Relaxed surfaces of Mo3Si4 (I4/mmm)

Miller indices refer to the conventional cell with roughly a = 3.2 Å, c = 19.1 Å. A slab's termination, or an adsorbate's site, needn't be the most stable one. Unless it was free, the lattice is the bulk crystal's, which may come from another functional.

A (110) slab (12 Mo and 16 Si atoms), relaxed in r2SCAN:
28
Lattice="4.5026 0 0 -2.2513 9.4487 0 0 0 21.3338" pbc="T T F"
Si 0 2.709 7.198
Si 2.251 6.739 7.198
Mo 0 0 7.339
Si 2.251 1.334 7.302
Si 0 8.115 7.302
Mo 2.251 3.999 7.433
Mo 0 5.449 7.433
Si 0 1.291 9.487
Si 2.251 2.616 9.53
Si 0 6.832 9.53
Si 2.251 8.158 9.487
Mo 2.251 0 9.551
Mo 0 3.899 9.571
Mo 2.251 5.549 9.571
Mo 0 0 11.783
Si 2.251 1.291 11.847
Si 0 2.616 11.804
Mo 2.251 3.899 11.763
Mo 0 5.549 11.763
Si 2.251 6.832 11.804
Si 0 8.158 11.847
Mo 0 3.999 13.9
Mo 2.252 5.449 13.9
Mo 2.251 0 13.995
Si 0 1.334 14.032
Si 2.252 8.115 14.032
Si 2.251 2.709 14.136
Si 0 6.739 14.136

A (110) slab with C added as an adsorbate (1 C, 24 Mo and 32 Si atoms), relaxed in r2SCAN with the first 28 atoms held:
57
Lattice="9.0051 0 0 -2.2513 9.4487 0 0 0 21.3338" pbc="T T F"
Si 0 2.709 5.948
Si 4.502 2.709 5.948
Si 2.251 6.739 5.948
Si 6.754 6.739 5.948
Mo 0 0 6.089
Mo 4.503 0 6.089
Si 2.251 1.334 6.052
Si 6.753 1.334 6.052
Si 0 8.115 6.052
Si 4.503 8.115 6.052
Mo 2.251 3.999 6.183
Mo 6.754 3.999 6.183
Mo 0 5.449 6.183
Mo 4.503 5.449 6.183
Si 0 1.291 8.237
Si 4.503 1.291 8.237
Si 2.251 8.158 8.237
Si 6.754 8.158 8.237
Mo 2.251 0 8.301
Mo 6.754 0 8.301
Si 2.251 2.616 8.28
Si 6.754 2.616 8.28
Mo 0 3.899 8.321
Mo 4.502 3.899 8.321
Mo 2.251 5.549 8.321
Mo 6.754 5.549 8.321
Si 0 6.832 8.28
Si 4.503 6.832 8.28
Mo 4.495 0.003 10.523
Mo 2.255 3.916 10.527
Mo 6.77 3.904 10.518
Mo -0.001 5.547 10.51
Mo 4.516 5.544 10.493
Mo 6.742 9.436 10.541
Si 2.248 1.299 10.589
Si 6.749 1.288 10.582
Si 0.015 2.616 10.574
Si 4.508 2.626 10.55
Si 2.247 6.835 10.559
Si 6.757 6.838 10.558
Si -0.009 8.15 10.598
Si 4.494 8.144 10.574
Mo 4.571 4.045 12.641
Mo 2.259 5.483 12.649
Mo 0.021 3.92 12.692
Mo 6.795 5.447 12.652
Mo 4.439 9.398 12.719
Mo 2.242 0.08 12.752
Si -0.262 1.232 12.842
Si 4.531 1.344 12.76
Si 2.181 8.146 12.793
Si 6.711 8.101 12.822
Si 6.733 2.717 12.906
Si 4.506 6.738 12.868
Si 0.034 6.772 12.851
Si 2.47 2.877 13.059
C 1.183 1.831 13.681

A (110) slab with C added as an adsorbate (1 C, 24 Mo and 32 Si atoms), relaxed in r2SCAN with the first 28 atoms held:
57
Lattice="9.0051 0 0 -2.2513 9.4487 0 0 0 21.3338" pbc="T T F"
Si 0 2.709 5.948
Si 4.502 2.709 5.948
Si 2.251 6.739 5.948
Si 6.754 6.739 5.948
Mo 0 0 6.089
Mo 4.503 0 6.089
Si 2.251 1.334 6.052
Si 6.753 1.334 6.052
Si 0 8.115 6.052
Si 4.503 8.115 6.052
Mo 2.251 3.999 6.183
Mo 6.754 3.999 6.183
Mo 0 5.449 6.183
Mo 4.503 5.449 6.183
Si 0 1.291 8.237
Si 4.503 1.291 8.237
Si 2.251 8.158 8.237
Si 6.754 8.158 8.237
Mo 2.251 0 8.301
Mo 6.754 0 8.301
Si 2.251 2.616 8.28
Si 6.754 2.616 8.28
Mo 0 3.899 8.321
Mo 4.502 3.899 8.321
Mo 2.251 5.549 8.321
Mo 6.754 5.549 8.321
Si 0 6.832 8.28
Si 4.503 6.832 8.28
Mo 4.482 0.016 10.53
Si 2.243 1.327 10.524
Si -0.003 2.59 10.476
Mo 2.261 3.907 10.505
Mo 6.794 3.9 10.527
Mo 4.516 5.549 10.513
Si 6.758 6.813 10.547
Mo 6.728 9.433 10.508
Si 6.753 1.275 10.59
Si 4.524 2.652 10.57
Mo 0.029 5.565 10.601
Si 2.261 6.832 10.565
Si 4.482 8.135 10.556
Si -0.015 8.208 10.56
Mo 2.152 0.234 12.721
Mo 0.181 3.52 12.714
Mo 4.661 4.048 12.677
Mo 2.164 5.538 12.708
Mo 6.932 5.5 12.685
Mo 4.392 9.36 12.709
Si 4.525 1.348 12.796
Si 6.764 2.614 12.844
Si 6.653 8.126 12.754
Si 2.197 8.226 12.843
Si 2.576 2.885 12.946
Si 4.489 6.675 12.932
Si -0.014 7.241 12.874
Si 8.74 1.053 13.066
C 0.043 5.457 13.115

A (110) slab with C added as an adsorbate (1 C, 24 Mo and 32 Si atoms), relaxed in r2SCAN with the first 28 atoms held:
57
Lattice="9.0051 0 0 -2.2513 9.4487 0 0 0 21.3338" pbc="T T F"
Si 0 2.709 5.948
Si 4.502 2.709 5.948
Si 2.251 6.739 5.948
Si 6.754 6.739 5.948
Mo 0 0 6.089
Mo 4.503 0 6.089
Si 2.251 1.334 6.052
Si 6.753 1.334 6.052
Si 0 8.115 6.052
Si 4.503 8.115 6.052
Mo 2.251 3.999 6.183
Mo 6.754 3.999 6.183
Mo 0 5.449 6.183
Mo 4.503 5.449 6.183
Si 0 1.291 8.237
Si 4.503 1.291 8.237
Si 2.251 8.158 8.237
Si 6.754 8.158 8.237
Mo 2.251 0 8.301
Mo 6.754 0 8.301
Si 2.251 2.616 8.28
Si 6.754 2.616 8.28
Mo 0 3.899 8.321
Mo 4.502 3.899 8.321
Mo 2.251 5.549 8.321
Mo 6.754 5.549 8.321
Si 0 6.832 8.28
Si 4.503 6.832 8.28
Mo 4.503 0 10.498
Si 0.003 2.638 10.521
Mo 2.252 3.911 10.51
Mo 6.753 3.9 10.506
Mo 0.001 5.549 10.506
Mo 4.502 5.538 10.51
Si 6.751 6.811 10.521
Mo 0 0 10.593
Si 2.26 1.3 10.602
Si 6.746 1.297 10.602
Si 4.5 2.608 10.556
Si 2.254 6.841 10.556
Si 4.494 8.149 10.602
Si 0.008 8.152 10.602
Mo 4.493 3.982 12.649
Mo 2.261 5.467 12.649
Mo 2.263 -0.001 12.746
Mo 6.743 0.001 12.746
Mo 0.01 4.047 12.659
Mo 6.745 5.401 12.659
Si 4.5 1.291 12.768
Si -0.001 1.66 12.805
Si 6.755 7.789 12.805
Si 2.255 8.158 12.768
Si 2.279 2.747 12.935
Si 6.717 2.727 12.936
Si 0.037 6.722 12.936
Si 4.475 6.702 12.936
C 0.001 0 13.365

A (110) slab with O added as an adsorbate (24 Mo, 1 O and 32 Si atoms), relaxed in r2SCAN with the first 28 atoms held:
57
Lattice="9.0051 0 0 -2.2513 9.4487 0 0 0 21.3338" pbc="T T F"
Si 0 2.709 5.948
Si 4.502 2.709 5.948
Si 2.251 6.739 5.948
Si 6.754 6.739 5.948
Mo 0 0 6.089
Mo 4.503 0 6.089
Si 2.251 1.334 6.052
Si 6.753 1.334 6.052
Si 0 8.115 6.052
Si 4.503 8.115 6.052
Mo 2.251 3.999 6.183
Mo 6.754 3.999 6.183
Mo 0 5.449 6.183
Mo 4.503 5.449 6.183
Si 0 1.291 8.237
Si 4.503 1.291 8.237
Si 2.251 8.158 8.237
Si 6.754 8.158 8.237
Mo 2.251 0 8.301
Mo 6.754 0 8.301
Si 2.251 2.616 8.28
Si 6.754 2.616 8.28
Mo 0 3.899 8.321
Mo 4.502 3.899 8.321
Mo 2.251 5.549 8.321
Mo 6.754 5.549 8.321
Si 0 6.832 8.28
Si 4.503 6.832 8.28
Mo 0.002 0.003 10.534
Mo 4.505 0.003 10.527
Mo 2.25 3.89 10.511
Mo 6.752 3.896 10.513
Mo 0.006 5.548 10.545
Mo 4.503 5.552 10.509
Si 2.248 1.282 10.588
Si 6.754 1.298 10.586
Si 0.002 2.623 10.553
Si 4.497 2.619 10.557
Si 2.253 6.834 10.554
Si 6.753 6.837 10.553
Si 0.007 8.154 10.58
Si 4.507 8.165 10.586
Mo 6.673 5.462 12.634
Mo 6.767 0.031 12.728
Mo 0.023 4 12.693
Mo 4.443 3.994 12.652
Mo 2.248 5.482 12.662
Mo 0.006 9.419 12.734
Si 0.007 1.338 12.779
Si 4.501 1.323 12.781
Si 2.243 2.657 12.834
Si 6.703 8.142 12.804
Si 2.277 8.166 12.782
Si 6.781 2.74 12.87
Si -0.171 6.796 12.948
Si 4.486 6.769 12.871
O 0.661 5.704 13.976

A (110) slab with O added as an adsorbate (24 Mo, 1 O and 32 Si atoms), relaxed in r2SCAN with the first 28 atoms held:
57
Lattice="9.0051 0 0 -2.2513 9.4487 0 0 0 21.3338" pbc="T T F"
Si 0 2.709 5.948
Si 4.502 2.709 5.948
Si 2.251 6.739 5.948
Si 6.754 6.739 5.948
Mo 0 0 6.089
Mo 4.503 0 6.089
Si 2.251 1.334 6.052
Si 6.753 1.334 6.052
Si 0 8.115 6.052
Si 4.503 8.115 6.052
Mo 2.251 3.999 6.183
Mo 6.754 3.999 6.183
Mo 0 5.449 6.183
Mo 4.503 5.449 6.183
Si 0 1.291 8.237
Si 4.503 1.291 8.237
Si 2.251 8.158 8.237
Si 6.754 8.158 8.237
Mo 2.251 0 8.301
Mo 6.754 0 8.301
Si 2.251 2.616 8.28
Si 6.754 2.616 8.28
Mo 0 3.899 8.321
Mo 4.502 3.899 8.321
Mo 2.251 5.549 8.321
Mo 6.754 5.549 8.321
Si 0 6.832 8.28
Si 4.503 6.832 8.28
Mo 4.503 0 10.501
Si -0.001 2.629 10.533
Mo 2.25 3.899 10.517
Mo 6.755 3.904 10.527
Mo -0.002 5.545 10.527
Mo 4.504 5.549 10.517
Si 6.755 6.82 10.533
Mo 0 0 10.564
Si 2.264 1.29 10.595
Si 6.742 1.291 10.598
Si 4.504 2.62 10.55
Si 2.25 6.829 10.55
Si 0.012 8.158 10.598
Si 4.49 8.159 10.595
Mo 4.501 4 12.649
Mo 2.253 5.448 12.649
Mo 2.302 0.002 12.738
Si 4.506 1.334 12.743
Mo 0.001 3.972 12.677
Mo 6.753 5.477 12.677
Si 2.248 8.114 12.743
Mo 4.451 9.446 12.738
Si -0.004 1.369 12.756
Si 6.758 8.08 12.756
Si 2.259 2.7 12.907
Si 6.742 2.71 12.918
Si 0.012 6.738 12.918
Si 4.495 6.748 12.907
O 0 0 13.917

A (001) slab (3 Mo and 4 Si atoms), relaxed in r2SCAN with the first 4 atoms held:
7
Lattice="3.1838 0 0 0 3.1838 0 0 0 22.6656" pbc="T T F"
Si 0 0 6.141
Mo 1.592 1.592 7.366
Si 0 0 8.643
Si 1.592 1.592 10.006
Mo 0 0 11.244
Mo 1.592 1.592 12.944
Si 0 0 13.995

A (001) slab with C added as an adsorbate (1 C, 12 Mo and 16 Si atoms), relaxed in r2SCAN with the first 16 atoms held:
29
Lattice="6.3676 0 0 0 6.3676 0 0 0 22.6656" pbc="T T F"
Si 0 0 6.141
Si 3.184 0 6.141
Si 0 3.184 6.141
Si 3.184 3.184 6.141
Mo 1.592 1.592 7.366
Mo 4.776 1.592 7.366
Mo 1.592 4.776 7.366
Mo 4.776 4.776 7.366
Si 0 0 8.643
Si 3.184 0 8.643
Si 0 3.184 8.643
Si 3.184 3.184 8.643
Si 1.592 1.592 10.006
Si 4.776 1.592 10.006
Si 1.592 4.776 10.006
Si 4.776 4.776 10.006
Mo 0 0.002 11.245
Mo 3.184 0.007 11.221
Mo 0 3.182 11.245
Mo 3.184 3.177 11.221
Mo 1.549 1.592 12.907
Mo 4.821 1.592 12.905
Mo 1.565 4.776 12.951
Mo 4.804 4.776 12.951
Si 3.185 3.193 13.908
Si 3.185 6.358 13.908
Si 0.001 3.335 14.206
Si 0.001 6.216 14.206
C 6.367 1.592 14.531

A (001) slab with C added as an adsorbate (1 C, 12 Mo and 16 Si atoms), relaxed in r2SCAN with the first 12 atoms held:
29
Lattice="6.3676 0 0 0 6.3676 0 0 0 22.6656" pbc="T T F"
Si 0 0 6.18
Si 3.184 0 6.18
Si 0 3.184 6.18
Si 3.184 3.184 6.18
Mo 1.592 1.592 7.231
Mo 4.776 1.592 7.231
Mo 1.592 4.776 7.231
Mo 4.776 4.776 7.231
Mo 0 0 8.933
Mo 3.184 0 8.933
Mo 0 3.184 8.933
Mo 3.184 3.184 8.933
Si 1.592 1.592 10.173
Si 4.775 1.592 10.173
Si 1.591 4.776 10.169
Si 4.777 4.776 10.169
Si 3.183 0.005 11.527
Si 0 3.21 11.523
Si 3.183 3.178 11.527
Si 0 6.341 11.523
Mo 1.581 1.592 12.799
Mo 4.785 1.592 12.798
Mo 1.579 4.776 12.854
Mo 4.787 4.776 12.854
Si 3.183 3.237 14.056
Si 6.366 3.335 14.147
Si 6.366 6.216 14.147
Si 3.183 6.315 14.056
C 6.366 1.592 14.402

A (001) slab with O added as an adsorbate (12 Mo, 1 O and 16 Si atoms), relaxed in r2SCAN with the first 12 atoms held:
29
Lattice="6.3676 0 0 0 6.3676 0 0 0 22.6656" pbc="T T F"
Si 0 0 6.18
Si 3.184 0 6.18
Si 0 3.184 6.18
Si 3.184 3.184 6.18
Mo 1.592 1.592 7.231
Mo 4.776 1.592 7.231
Mo 1.592 4.776 7.231
Mo 4.776 4.776 7.231
Mo 0 0 8.933
Mo 3.184 0 8.933
Mo 0 3.184 8.933
Mo 3.184 3.184 8.933
Si 1.596 1.592 10.171
Si 4.772 1.592 10.171
Si 1.583 4.776 10.167
Si 4.785 4.776 10.167
Si 0 3.198 11.521
Si 3.184 3.251 11.539
Si 3.184 6.3 11.539
Si 0 6.353 11.521
Mo 1.62 1.592 12.703
Mo 4.749 1.592 12.703
Mo 1.538 4.776 12.923
Mo 4.831 4.776 12.923
Si 3.184 0.008 14.057
Si 0.001 0.26 14.106
Si 0.001 2.923 14.106
Si 3.184 3.175 14.057
O 0.003 1.592 15.232

A (001) slab with O added as an adsorbate (12 Mo, 1 O and 16 Si atoms), relaxed in r2SCAN with the first 16 atoms held:
29
Lattice="6.3676 0 0 0 6.3676 0 0 0 22.6656" pbc="T T F"
Si 0 0 6.141
Si 3.184 0 6.141
Si 0 3.184 6.141
Si 3.184 3.184 6.141
Mo 1.592 1.592 7.366
Mo 4.776 1.592 7.366
Mo 1.592 4.776 7.366
Mo 4.776 4.776 7.366
Si 0 0 8.643
Si 3.184 0 8.643
Si 0 3.184 8.643
Si 3.184 3.184 8.643
Si 1.592 1.592 10.006
Si 4.776 1.592 10.006
Si 1.592 4.776 10.006
Si 4.776 4.776 10.006
Mo 3.184 0.02 11.248
Mo 0 3.185 11.236
Mo 3.184 3.163 11.248
Mo 0 6.366 11.236
Mo 1.606 1.592 12.848
Mo 4.763 1.592 12.847
Mo 1.57 4.776 13.027
Mo 4.797 4.776 13.031
Si 3.184 0.036 13.994
Si 3.184 3.148 13.994
Si 0 3.207 14.037
Si 0 6.344 14.037
O 0.001 1.592 14.73

A (001) slab with O added as an adsorbate (12 Mo, 1 O and 16 Si atoms), relaxed in r2SCAN with the first 12 atoms held:
29
Lattice="6.3676 0 0 0 6.3676 0 0 0 22.6656" pbc="T T F"
Si 0 0 6.18
Si 3.184 0 6.18
Si 0 3.184 6.18
Si 3.184 3.184 6.18
Mo 1.592 1.592 7.231
Mo 4.776 1.592 7.231
Mo 1.592 4.776 7.231
Mo 4.776 4.776 7.231
Mo 0 0 8.933
Mo 3.184 0 8.933
Mo 0 3.184 8.933
Mo 3.184 3.184 8.933
Si 1.591 1.591 10.181
Si 4.776 1.591 10.181
Si 1.591 4.777 10.181
Si 4.776 4.777 10.181
Si 0 0 11.529
Si 3.183 0 11.501
Si 0 3.184 11.501
Si 3.184 3.184 11.554
Mo 1.588 1.588 12.797
Mo 4.779 1.588 12.796
Mo 1.587 4.78 12.797
Mo 4.78 4.78 12.797
Si 3.184 0 13.963
Si 0 3.184 13.963
Si 3.184 3.184 14.124
Si 6.366 0.001 14.173
O 6.353 0.015 15.716
